Relaxed structures: ZnTe/Hg0.0625Zn0.875Mg0.0625Te on ZnTe(001)

Each layer is strained to the substrate's lattice, and an alloy is one quasirandom cell.

Bulk Hg0.0625Zn0.875Mg0.0625Te, strained in its (001) plane (1 Hg, 1 Mg, 16 Te and 14 Zn atoms), relaxed in r2SCAN+rVV10:
32
Lattice="8.6083 0 0 0 8.6083 0 0 0 12.3862" pbc="T T T"
Zn 8.582 4.289 0.742
Zn 4.324 0.02 0.757
Zn 8.585 0.02 0.758
Zn 4.325 4.288 0.751
Te 2.157 4.233 2.218
Te 6.452 0.001 2.325
Te 2.151 0.061 2.25
Te 6.443 4.306 2.299
Zn 2.17 2.161 3.829
Zn 6.436 2.165 3.846
Mg 2.181 6.432 3.844
Zn 6.429 6.446 3.852
Te 0.003 2.257 5.323
Te 4.3 2.157 5.413
Te 8.541 6.341 5.392
Te 4.373 6.458 5.497
Hg 0.001 0.02 6.983
Zn 4.327 0.026 6.976
Zn 4.32 4.283 6.993
Zn 8.587 4.281 7.008
Te 2.15 4.31 8.52
Te 6.453 4.291 8.545
Te 2.262 0.007 8.61
Te 6.362 0 8.623
Zn 2.161 2.181 10.085
Zn 6.447 2.163 10.086
Zn 2.161 6.444 10.095
Zn 6.445 6.435 10.1
Te 4.314 2.163 11.611
Te 8.597 2.151 11.591
Te 4.305 6.448 11.639
Te 8.605 6.46 11.616

A superlattice of the two layers (1 Hg, 2 Mg, 48 Te and 45 Zn atoms), relaxed in r2SCAN:
96
Lattice="8.6083 0 0 0 8.6083 0 0 0 36.8403" pbc="T T T"
Zn 4.322 0.024 0.751
Zn 8.587 0.022 0.765
Zn 4.322 4.281 0.754
Zn 8.587 4.282 0.753
Te 2.153 0.007 2.257
Te 6.452 0.021 2.296
Te 2.151 4.298 2.254
Te 6.455 4.283 2.293
Zn 2.151 2.153 3.79
Zn 6.455 2.153 3.83
Zn 2.151 6.456 3.773
Zn 6.454 6.456 3.786
Te 0.009 2.152 5.325
Te 4.293 2.152 5.325
Te 0.002 6.457 5.303
Te 4.299 6.456 5.304
Zn 0.001 4.311 6.834
Zn 4.298 4.31 6.834
Zn 0 8.602 6.835
Zn 4.297 8.602 6.834
Te 2.15 4.307 8.358
Te 6.454 4.306 8.354
Te 2.15 8.606 8.359
Te 6.453 8.607 8.354
Zn 2.152 2.153 9.878
Zn 6.456 2.153 9.877
Zn 2.152 6.456 9.878
Zn 6.456 6.456 9.878
Te 0 2.154 11.402
Te 4.303 2.153 11.404
Te 0.001 6.456 11.399
Te 4.302 6.456 11.401
Zn 0.001 4.308 12.925
Zn 4.298 4.308 12.927
Zn 0.001 8.606 12.921
Zn 4.297 8.607 12.925
Te 6.455 4.313 14.442
Te 6.457 8.599 14.436
Te 2.148 4.307 14.458
Te 2.147 8.606 14.452
Zn 6.46 2.149 15.94
Zn 2.149 2.15 15.975
Zn 2.149 6.459 15.985
Zn 6.459 6.458 15.977
Te 4.323 2.142 17.466
Te 8.589 2.15 17.483
Te 4.309 6.468 17.503
Te 8.602 6.458 17.519
Zn 4.329 0.021 19.026
Zn 8.584 0.02 19.031
Zn 4.327 4.285 18.983
Zn 8.582 4.285 19.026
Te 2.156 0.065 20.517
Te 2.171 4.24 20.481
Te 6.431 4.302 20.563
Te 6.452 8.607 20.6
Zn 2.177 2.165 22.092
Zn 6.434 2.163 22.117
Mg 2.185 6.442 22.109
Zn 6.423 6.441 22.122
Te 0.007 2.254 23.586
Te 4.301 2.152 23.685
Te 8.544 6.339 23.651
Te 4.369 6.458 23.766
Hg 0.007 0.016 25.25
Zn 4.328 0.025 25.253
Zn 4.321 4.281 25.257
Zn 8.591 4.279 25.267
Te 2.153 4.31 26.784
Te 6.456 4.284 26.807
Te 2.265 0.008 26.887
Te 6.365 8.604 26.898
Zn 2.168 2.189 28.358
Zn 6.448 2.162 28.358
Zn 2.165 6.44 28.363
Zn 6.443 6.423 28.366
Te 4.318 2.176 29.893
Te 8.602 2.155 29.857
Te 4.306 6.435 29.918
Te 8.606 6.452 29.881
Zn 4.324 0.019 31.403
Zn 8.587 0.017 31.398
Zn 4.324 4.288 31.447
Zn 8.587 4.286 31.404
Te 2.149 0.067 32.893
Te 2.139 4.239 32.912
Te 6.457 0 32.963
Te 6.467 4.306 32.981
Zn 2.146 2.149 34.503
Zn 6.459 2.149 34.506
Mg 2.149 6.462 34.507
Zn 6.46 6.46 34.511
Te 8.605 2.145 36.041
Te 4.304 2.152 36.032
Te 4.372 6.457 36.108
Te 8.54 6.464 36.117
